Relaxed surfaces of TaMgZn6 (Fm-3m)

Miller indices refer to the conventional cell with roughly a = 7.8 Å. A slab's termination, or an adsorbate's site, needn't be the most stable one. Unless it was free, the lattice is the bulk crystal's, which may come from another functional.

A (111) slab (3 Mg, 3 Ta and 18 Zn atoms), relaxed in r2SCAN with the first 8 atoms held:
24
Lattice="5.5499 0 0 -2.7749 4.8063 0 0 0 26.2286" pbc="T T F"
Zn 0 1.602 11.981
Mg 2.775 1.602 11.981
Zn -1.387 4.005 11.981
Zn 1.387 4.005 11.981
Zn 1.387 0.801 14.247
Zn 4.162 0.801 14.247
Ta 0 3.204 14.247
Zn 2.775 3.204 14.247
Mg 0 3.204 7.273
Zn 1.449 0.837 7.5
Zn 4.101 0.837 7.5
Zn 2.775 3.133 7.5
Ta 0 0 9.679
Zn -1.369 2.414 9.728
Zn 1.369 2.414 9.728
Zn 0 4.785 9.728
Zn -1.386 2.404 16.51
Zn 1.386 2.404 16.51
Zn 0 4.804 16.51
Mg 0 0 16.631
Ta 2.775 1.602 18.688
Zn 0 1.645 18.891
Zn -1.35 3.984 18.891
Zn 1.35 3.984 18.891

A (110) slab (4 Mg, 4 Ta and 24 Zn atoms), relaxed in r2SCAN:
32
Lattice="5.5499 0 0 0 7.8487 0 0 0 25.9997" pbc="T T F"
Zn 1.322 2.07 7.619
Zn 4.228 2.07 7.619
Mg 2.775 7.722 8.621
Zn 0 4.053 8.683
Zn 0 0.156 8.879
Ta 2.775 3.84 8.97
Zn 1.372 5.903 10.065
Zn 4.178 5.903 10.065
Zn 1.442 1.891 10.328
Zn 4.108 1.891 10.328
Mg 0 3.945 11.49
Ta 0 7.804 11.604
Zn 2.775 7.776 11.64
Zn 2.775 3.901 11.653
Zn 1.375 1.931 13.037
Zn 4.175 1.931 13.037
Zn 1.4 5.855 12.963
Zn 4.149 5.855 12.963
Zn 0 7.825 14.347
Zn 0 3.851 14.359
Ta 2.775 3.88 14.396
Mg 2.775 0.02 14.509
Zn 1.333 5.815 15.672
Zn 4.217 5.815 15.672
Zn 1.403 1.979 15.934
Zn 4.147 1.979 15.934
Ta 0 7.765 17.03
Zn 2.775 4.08 17.121
Zn 2.775 0.128 17.317
Mg 0 3.798 17.379
Zn 1.453 5.994 18.38
Zn 4.097 5.994 18.38

A (100) slab (3 Mg, 3 Ta and 18 Zn atoms), relaxed in r2SCAN:
24
Lattice="5.5499 0 0 0 5.5499 0 0 0 26.6731" pbc="T T F"
Zn 1.293 4.028 7.752
Zn 4.257 4.028 7.752
Mg 0 0.942 8.019
Zn 2.775 5.472 9.433
Ta 2.775 2.629 9.457
Zn 0 2.87 9.697
Zn 1.335 1.229 11.313
Zn 4.215 1.229 11.313
Zn 1.393 4.146 11.365
Zn 4.157 4.146 11.365
Mg 2.775 2.625 13.337
Zn 0 2.69 13.337
Zn 2.775 5.438 13.337
Ta 0 5.48 13.337
Zn 1.393 4.146 15.308
Zn 4.157 4.146 15.308
Zn 1.335 1.229 15.36
Zn 4.215 1.229 15.36
Zn 0 2.87 16.976
Ta 2.775 2.629 17.216
Zn 2.775 5.472 17.24
Mg 0 0.942 18.654
Zn 1.293 4.028 18.921
Zn 4.257 4.028 18.921

A (331) slab (6 Mg, 6 Ta and 36 Zn atoms), relaxed in r2SCAN with the first 24 atoms held:
48
Lattice="5.5499 0 0 2.7749 12.0957 0 0 0 26.604" pbc="T T F"
Ta 2.775 4.456 11.051
Zn 5.55 4.456 11.051
Zn 4.162 10.504 11.051
Zn 6.937 10.504 11.051
Mg 2.775 0.637 11.952
Zn 5.55 0.637 11.952
Zn 4.162 6.684 11.952
Zn 6.937 6.684 11.952
Zn 1.387 2.865 12.852
Zn 4.162 2.865 12.852
Zn 2.775 8.913 12.852
Ta 5.55 8.913 12.852
Zn 2.775 5.093 13.752
Mg 5.55 5.093 13.752
Zn 4.162 11.141 13.752
Zn 6.937 11.141 13.752
Zn 2.775 1.273 14.652
Ta 5.55 1.273 14.652
Zn 4.162 7.321 14.652
Zn 6.937 7.321 14.652
Zn 1.387 3.501 15.553
Zn 4.162 3.501 15.553
Mg 2.775 9.549 15.553
Zn 5.55 9.549 15.553
Zn 1.445 1.479 7.64
Zn 4.103 1.478 7.639
Mg 5.548 3.821 8.198
Zn 2.773 3.668 8.41
Zn 5.549 11.917 9.205
Zn 4.224 6.043 9.326
Zn 6.875 6.041 9.325
Ta 5.55 0.073 9.375
Mg 2.774 8.442 9.935
Zn 1.349 2.261 10.225
Zn 4.198 2.259 10.225
Zn 5.548 8.2 10.222
Ta 2.775 5.715 16.36
Zn 4.208 11.801 16.368
Zn 6.889 11.8 16.369
Zn 5.549 5.723 16.535
Zn 5.547 1.766 17.331
Zn 4.172 7.876 17.418
Zn 6.924 7.876 17.418
Mg 2.772 2.187 17.516
Ta 5.545 10.214 18.104
Zn 2.771 10.064 18.334
Zn 1.333 0.179 19.004
Zn 4.209 0.179 19.003
